Relaxed crystal structures

GdZn (Pm-3m), relaxed in PBE:
{"group": "Pm-3m", "cell": {"a": 3.606}, "sites": [["Gd", "1a", 0, 0, 0], ["Zn", "1b", 0.5, 0.5, 0.5]]}

GdNiZn (P-62m), relaxed in PBE:
{"group": "P-62m", "cell": {"a": 7.062, "c": 3.823}, "sites": [["Gd", "3f", 0.5892, 0, 0], ["Zn", "3g", 0.2394, 0, 0.5], ["Ni", "2d", "1/3", "2/3", 0.5], ["Ni", "1a", 0, 0, 0]]}

GdZn2 (Imma), relaxed in PBE:
{"group": "Imma", "cell": {"a": 4.515, "b": 7.195, "c": 7.618}, "sites": [["Gd", "4e", 0, 0.25, 0.5323], ["Zn", "8h", 0, 0.0461, 0.1657]]}

GdCuZn (Pnma), relaxed in PBE:
{"group": "Pnma", "cell": {"a": 6.997, "b": 4.433, "c": 7.493}, "sites": [["Gd", "4c", 0.0118, 0.25, 0.7048], ["Zn", "4c", 0.1877, 0.25, 0.081], ["Cu", "4c", 0.2946, 0.25, 0.4124]]}

GdNiZn (Pnma), relaxed in PBE:
{"group": "Pnma", "cell": {"a": 6.824, "b": 4.034, "c": 7.967}, "sites": [["Gd", "4c", 0.0399, 0.25, 0.6855], ["Zn", "4c", 0.1392, 0.25, 0.0607], ["Ni", "4c", 0.2613, 0.25, 0.3777]]}

GdZnIn (P63mc), relaxed in PBE:
{"group": "P6_3mc", "cell": {"a": 4.696, "c": 7.405}, "sites": [["Gd", "2a", 0, 0, 0.25], ["Zn", "2b", "1/3", "2/3", 0.0528], ["In", "2b", "1/3", "2/3", 0.475]]}

Gd2NiZn3 (Pmc21), relaxed in PBE:
{"group": "Pmc2_1", "cell": {"a": 4.386, "b": 7.618, "c": 6.963}, "sites": [["Gd", "2a", 0, 0.4338, 0.012], ["Gd", "2b", 0.5, 0.0399, 0.9777], ["Zn", "2a", 0, 0.8271, 0.1627], ["Zn", "2b", 0.5, 0.6757, 0.8085], ["Ni", "2a", 0, 0.1507, 0.2702], ["Zn", "2b", 0.5, 0.3454, 0.6955]]}

GdZn3 (Pnma), relaxed in PBE:
{"group": "Pnma", "cell": {"a": 6.713, "b": 4.446, "c": 10.139}, "sites": [["Gd", "4c", 0.275, 0.25, 0.3403], ["Zn", "4c", 0.2257, 0.25, 0.044], ["Zn", "4c", 0.9196, 0.25, 0.8565], ["Zn", "4c", 0.5399, 0.25, 0.89]]}

Gd2ZnIn (Fm-3m), relaxed in PBE:
{"group": "Fm-3m", "cell": {"a": 7.444}, "sites": [["Gd", "8c", 0.25, 0.25, 0.25], ["Zn", "4a", 0, 0, 0], ["In", "4b", 0.5, 0.5, 0.5]]}

GdCuZn (Imm2), relaxed in PBE:
{"group": "Imm2", "cell": {"a": 4.429, "b": 7.047, "c": 7.477}, "sites": [["Gd", "2a", 0, 0, 0.54], ["Gd", "2b", 0, 0.5, 0.4588], ["Cu", "4d", 0, 0.1999, 0.1662], ["Zn", "4d", 0, 0.3007, 0.8334]]}

Gd4Cu5Zn3 (Pm), relaxed in PBE:
{"group": "Pm", "cell": {"a": 6.96, "b": 4.404, "c": 7.486, "beta": 89.1}, "sites": [["Gd", "1a", 0.009, 0, 0.706], ["Gd", "1b", 0.4871, 0.5, 0.201], ["Gd", "1b", 0.9934, 0.5, 0.2881], ["Gd", "1a", 0.504, 0, 0.7993], ["Cu", "1a", 0.1924, 0, 0.0815], ["Zn", "1b", 0.3124, 0.5, 0.5791], ["Zn", "1b", 0.8082, 0.5, 0.9163], ["Zn", "1a", 0.6875, 0, 0.4186], ["Cu", "1a", 0.2943, 0, 0.4099], ["Cu", "1b", 0.2001, 0.5, 0.9121], ["Cu", "1b", 0.7036, 0.5, 0.5868], ["Cu", "1a", 0.7957, 0, 0.0845]]}

Gd2CuZn (Fm-3m), relaxed in PBE:
{"group": "Fm-3m", "cell": {"a": 7.132}, "sites": [["Gd", "8c", 0.25, 0.25, 0.25], ["Zn", "4a", 0, 0, 0], ["Cu", "4b", 0.5, 0.5, 0.5]]}
